Relaxed surfaces of SnAuLi2 (F-43m)

Miller indices refer to the conventional cell with roughly a = 6.5 Å. A slab's termination, or an adsorbate's site, needn't be the most stable one. Unless it was free, the lattice is the bulk crystal's, which may come from another functional.

A (111) slab (4 Au, 8 Li and 4 Sn atoms), relaxed in r2SCAN with the first 6 atoms held:
16
Lattice="4.5806 0 0 -2.2903 3.9669 0 0 0 28.3051" pbc="T T F"
Au 0 0 11.815
Sn 0 2.645 12.75
Li 2.29 1.322 13.685
Li 0 0 14.62
Au 0 2.645 15.555
Sn 2.29 1.322 16.49
Li 0 2.645 7.357
Au 2.29 1.322 8.395
Sn 0 0 8.862
Li 0 2.645 10.004
Li 2.29 1.322 11.03
Li 0 0 17.315
Li 0 2.645 18.326
Au 2.29 1.322 19.357
Sn 0 0 20.104
Li 0 2.645 21.082

A (110) slab (7 Au, 14 Li and 7 Sn atoms), relaxed in r2SCAN:
28
Lattice="4.5806 0 0 0 6.4779 0 0 0 28.0217" pbc="T T F"
Sn 0 0.074 6.894
Li 0 3.1 7.198
Li 2.29 5.065 7.172
Au 2.29 1.426 7.463
Au 0 4.944 9.268
Li 0 1.525 9.384
Sn 2.29 3.304 9.421
Li 2.29 6.413 9.604
Au 2.29 1.651 11.721
Li 0 3.251 11.66
Sn 0 6.475 11.707
Li 2.29 4.843 11.817
Li 2.29 0.043 14.011
Li 0 1.632 14.011
Sn 2.29 3.226 14.011
Au 0 4.893 14.011
Li 2.29 4.843 16.205
Au 2.29 1.651 16.3
Sn 0 6.475 16.315
Li 0 3.251 16.362
Li 2.29 6.413 18.417
Li 0 1.525 18.638
Sn 2.29 3.304 18.601
Au 0 4.944 18.754
Au 2.29 1.426 20.559
Li 0 3.1 20.824
Li 2.29 5.065 20.85
Sn 0 0.074 21.128

A (331) slab (7 Au, 14 Li and 7 Sn atoms), relaxed in r2SCAN with the first 10 atoms held:
28
Lattice="4.5806 0 0 2.2903 9.9831 0 0 0 24.3114" pbc="T T F"
Au 2.29 8.932 10.484
Sn 4.581 7.356 10.855
Li 2.29 5.78 11.227
Li 4.581 4.203 11.598
Au 2.29 2.627 11.97
Sn 4.581 1.051 12.341
Li 4.581 9.458 12.713
Li 2.29 7.881 13.085
Au 4.581 6.305 13.456
Sn 2.29 4.729 13.828
Li 4.573 2.979 7.325
Sn 2.279 9.838 7.76
Au 2.279 1.318 7.91
Li 4.569 8.396 8.107
Li 2.281 6.754 8.711
Sn 2.281 3.714 9.199
Au 4.57 5.203 9.19
Li 4.573 1.995 9.721
Li 2.289 0.403 10.282
Li 4.579 3.115 14.13
Li 2.292 1.436 14.451
Au 2.294 9.974 15.031
Sn 4.584 8.385 15.282
Li 2.293 6.991 15.774
Li 4.585 5.078 15.958
Au 2.296 3.411 16.171
Sn 4.586 2.183 16.821
Li 2.296 0.524 17.098

A (210) slab (16 Au, 32 Li and 16 Sn atoms), relaxed in r2SCAN:
64
Lattice="6.4779 0 0 0 14.485 0 0 0 25.868" pbc="T T F"
Li 1.271 7.017 7.145
Sn 0.166 4.261 7.451
Au 5.028 6.368 7.647
Li 3.271 4.291 7.85
Li 4.728 9.073 7.893
Sn 3.32 11.528 7.912
Li 0.024 11.678 7.924
Li 1.404 2.208 8.736
Au 1.723 9.492 8.733
Au 5.169 2.34 8.858
Sn 0.017 14.38 9.178
Li 3.284 14.418 9.154
Sn 3.135 7.226 9.379
Li 0.036 7.296 9.559
Au 1.511 4.961 9.892
Li 5.037 4.951 9.912
Li 1.649 12.255 10.114
Au 4.802 12.4 10.112
Sn 6.308 10.081 10.579
Sn 3.232 2.9 10.75
Li 3.325 10.109 10.784
Li 0.039 2.916 11.02
Li 4.852 0.667 11.331
Au 1.619 0.704 11.383
Au 4.823 7.892 11.596
Li 1.552 8.071 11.647
Li 3.166 5.766 12.072
Sn 0.009 5.725 12.172
Li 0.024 13.113 12.246
Sn 3.203 13.064 12.277
Au 1.494 10.821 12.837
Li 4.977 10.892 12.85
Li 1.738 3.593 13.018
Au 4.733 3.664 13.031
Li 3.263 1.372 13.622
Sn 6.442 1.421 13.591
Sn 3.248 8.76 13.696
Li 6.405 8.719 13.796
Li 4.791 6.414 14.221
Au 1.584 6.593 14.272
Li 1.614 13.818 14.537
Au 4.858 13.781 14.486
Li 3.278 11.569 14.848
Li 0.086 4.376 15.084
Sn 6.471 11.585 15.118
Sn 3.069 4.404 15.289
Au 1.563 2.085 15.757
Li 4.888 2.23 15.754
Li 1.798 9.534 15.956
Au 4.75 9.524 15.976
Li 3.275 7.189 16.309
Sn 6.373 7.26 16.489
Li 0.045 0.067 16.714
Sn 3.256 0.105 16.69
Au 1.93 12.145 17.01
Au 4.962 4.993 17.135
Li 4.643 12.277 17.132
Li 3.263 2.807 17.944
Sn 0.081 2.957 17.956
Li 1.489 5.412 17.975
Li 0.032 10.194 18.019
Au 1.789 8.117 18.221
Sn 3.405 10.224 18.417
Li 4.51 7.468 18.723
